Relaxed structures: P213 RhSi(110) on Pbam Ca2SnO4(101)

2 cells of RhSi(110) on 1 of Ca2SnO4(101), with [1-10] along [10-1]; the film is strained by +3.5% and −0.1% in the plane and −0.9% along its normal. The learned potential PET-MAD placed the film on the substrate, for up to three pairs of terminations. DFT then relaxed up to 6 Å on each side of the interface, with the rest of the substrate held and the rest of the film rigid, and the same atoms of each slab alone.

The interface (26 Ca, 52 O, 32 Rh, 32 Si and 13 Sn atoms), relaxed in r2SCAN+rVV10:
155
Lattice="6.612 0 0 0 9.6804 0 0 0 44.8" pbc="T T F"
O 5.605 3.101 6.528
O 1.818 4.417 6.527
Ca 2.651 6.386 6.75
Ca 3.397 2.906 6.98
Sn 6.514 4.737 7.081
O 0.427 6.706 7.188
O 4.245 0.355 7.691
O 4.538 5.499 7.68
O 1.658 1.763 7.97
Ca 5.302 7.932 8.09
Ca 6 1.692 8.328
Sn 2.438 0.045 8.541
O 2.933 7.764 8.595
O 0.106 4.415 9.118
O 0.433 9.137 9.117
O 4.084 3.009 9.285
Ca 1.092 6.633 9.552
Sn 4.742 4.872 9.719
Ca 1.826 3.113 9.913
O 5.438 6.75 10.124
O 2.655 0.42 10.543
O 2.827 5.352 10.515
O 0.004 1.847 10.721
Ca 3.619 7.895 10.975
Sn 0.641 9.668 11.173
Ca 4.364 1.798 11.312
O 1.336 7.797 11.555
O 5.097 4.365 11.789
O 5.326 9.205 11.92
O 2.471 2.97 12.176
Ca 6.111 6.599 12.366
Sn 3.155 4.84 12.565
Ca 0.199 3.082 12.764
O 3.838 6.711 12.953
O 0.983 0.475 13.21
O 1.212 5.316 13.34
O 4.97 1.871 13.597
Ca 1.997 7.922 13.786
Sn 5.653 0 13.985
Ca 2.697 1.759 14.184
O 6.336 7.81 14.374
O 3.482 4.365 14.63
O 3.711 9.205 14.761
O 0.856 2.97 15.017
Ca 4.495 6.599 15.207
Sn 1.54 4.84 15.406
Ca 5.196 3.082 15.604
O 2.223 6.711 15.794
O 5.98 0.475 16.051
O 6.209 5.316 16.181
O 3.355 1.871 16.438
Ca 0.382 7.922 16.627
Sn 4.038 0 16.826
Ca 1.082 1.759 17.025
O 4.721 7.81 17.215
O 1.867 4.365 17.471
O 2.096 9.205 17.601
O 5.853 2.97 17.858
Ca 2.88 6.599 18.047
Sn 6.536 4.84 18.246
Ca 3.58 3.082 18.445
O 0.608 6.711 18.635
O 4.365 0.475 18.892
O 4.605 5.322 19.053
O 1.739 1.879 19.247
Ca 5.356 7.882 19.497
Sn 2.44 0.003 19.62
Ca 6.057 1.789 19.854
O 3.092 7.81 20.067
O 0.275 4.352 20.299
O 0.446 9.259 20.257
O 4.239 2.972 20.709
Ca 1.292 6.541 20.908
Sn 4.967 4.825 21.123
Ca 1.962 3.048 21.251
O 5.655 6.675 21.552
O 2.67 0.523 21.656
O 3.058 5.369 21.968
O 0.102 1.893 22.211
Sn 0.692 9.658 22.251
Ca 3.713 7.929 22.392
Ca 4.371 1.64 22.763
O 1.49 7.931 22.787
O 5.49 9.214 23.005
O 5.27 4.218 23.13
O 2.5 2.938 23.412
Ca 6.401 7.027 23.83
Sn 3.393 4.652 23.91
Ca 0.401 3.179 24.208
O 4.164 6.812 24.406
O 1.347 5.417 24.538
Si 4.231 1.827 25.987
Si 4.238 6.463 25.995
Si 1.444 5.563 26.209
Si 1.602 0.879 26.502
Rh 3.59 4.215 26.534
Rh 3.556 9.2 26.582
Rh 1.034 7.913 27.139
Rh 1.058 3.172 27.217
Rh 5.995 0.849 27.346
Rh 5.963 5.629 27.334
Si 5.426 3.329 27.948
Si 5.409 8.21 27.866
Rh 3.393 6.713 28.1
Rh 3.384 1.932 28.204
Si 2.619 4.205 28.737
Si 2.615 9 28.679
Si 0.993 1.74 29.091
Si 0.97 6.606 29.065
Si 4.936 0.917 29.718
Rh 0.296 4.315 29.721
Si 4.916 5.769 29.711
Rh 0.312 9.119 29.695
Rh 4.285 3.287 30.431
Rh 4.29 8.126 30.379
Rh 2.668 0.848 30.682
Rh 2.662 5.732 30.688
Rh 0.033 1.877 31.304
Si 2.033 3.364 31.319
Rh 0.033 6.717 31.304
Si 2.033 8.205 31.319
Si 5.96 4.213 31.933
Si 5.96 9.053 31.933
Si 4.314 1.792 32.349
Si 4.314 6.632 32.349
Si 1.621 0.953 32.963
Rh 3.624 4.291 32.979
Si 1.621 5.793 32.963
Rh 3.624 9.132 32.979
Rh 0.991 3.286 33.581
Rh 0.991 8.126 33.581
Rh 5.984 0.866 33.886
Rh 5.984 5.706 33.886
Rh 3.356 1.887 34.547
Rh 3.356 6.727 34.547
Si 5.33 3.345 34.564
Si 5.33 8.185 34.564
Si 2.676 4.196 35.187
Si 2.676 9.036 35.187
Si 0.98 1.761 35.576
Si 0.98 6.602 35.576
Rh 0.281 4.262 36.107
Rh 0.281 9.102 36.107
Si 4.857 0.956 36.381
Si 4.857 5.796 36.381
Rh 4.292 3.306 36.913
Rh 4.292 8.146 36.913
Rh 2.594 0.789 37.074
Rh 2.594 5.629 37.074
Rh 0.034 1.898 37.742
Si 2.039 3.255 37.652
Rh 0.034 6.738 37.742
Si 2.039 8.095 37.652
Si 6.02 4.299 38.289
Si 6.02 9.139 38.289

The strained slab of P213 RhSi(110) alone (32 Rh and 32 Si atoms), relaxed in r2SCAN+rVV10:
64
Lattice="6.612 0 0 0 9.6804 0 0 0 25.6" pbc="T T F"
Si 4.247 1.89 6.647
Si 4.248 6.731 6.648
Si 1.627 0.851 7.206
Rh 3.655 4.315 7.187
Si 1.627 5.691 7.207
Rh 3.655 9.155 7.187
Rh 1.101 3.211 7.852
Rh 1.1 8.051 7.853
Rh 6.001 0.902 8.031
Rh 6 5.742 8.031
Si 5.447 3.392 8.552
Si 5.447 8.232 8.553
Rh 3.391 1.85 8.844
Rh 3.39 6.688 8.844
Si 2.69 4.223 9.341
Si 2.69 9.062 9.341
Si 1.013 1.791 9.736
Si 1.012 6.63 9.736
Si 4.966 0.938 10.378
Rh 0.344 4.322 10.381
Si 4.966 5.777 10.377
Rh 0.344 9.162 10.381
Rh 4.315 3.317 11.03
Rh 4.316 8.157 11.029
Rh 2.688 0.891 11.372
Rh 2.688 5.732 11.373
Rh 0.059 1.895 11.961
Si 2.058 3.382 11.977
Rh 0.059 6.735 11.961
Si 2.058 8.222 11.977
Si 5.986 4.231 12.591
Si 5.986 9.071 12.591
Si 4.339 1.81 13.006
Si 4.339 6.65 13.006
Si 1.646 0.971 13.621
Rh 3.649 4.309 13.636
Si 1.646 5.811 13.621
Rh 3.649 9.149 13.636
Rh 1.016 3.303 14.239
Rh 1.016 8.144 14.239
Rh 6.009 0.884 14.544
Rh 6.009 5.724 14.544
Rh 3.381 1.904 15.204
Si 5.356 3.363 15.222
Rh 3.381 6.745 15.204
Si 5.356 8.203 15.222
Si 2.702 4.214 15.845
Si 2.702 9.054 15.845
Si 1.005 1.779 16.233
Si 1.005 6.619 16.233
Rh 0.306 4.28 16.765
Rh 0.306 9.12 16.765
Si 4.882 0.974 17.039
Si 4.882 5.814 17.039
Rh 4.317 3.323 17.57
Rh 4.317 8.164 17.57
Rh 2.619 0.807 17.731
Rh 2.619 5.647 17.731
Si 2.064 3.273 18.31
Si 2.064 8.113 18.31
Rh 0.059 1.916 18.4
Rh 0.059 6.756 18.4
Si 6.045 4.317 18.946
Si 6.045 9.157 18.946
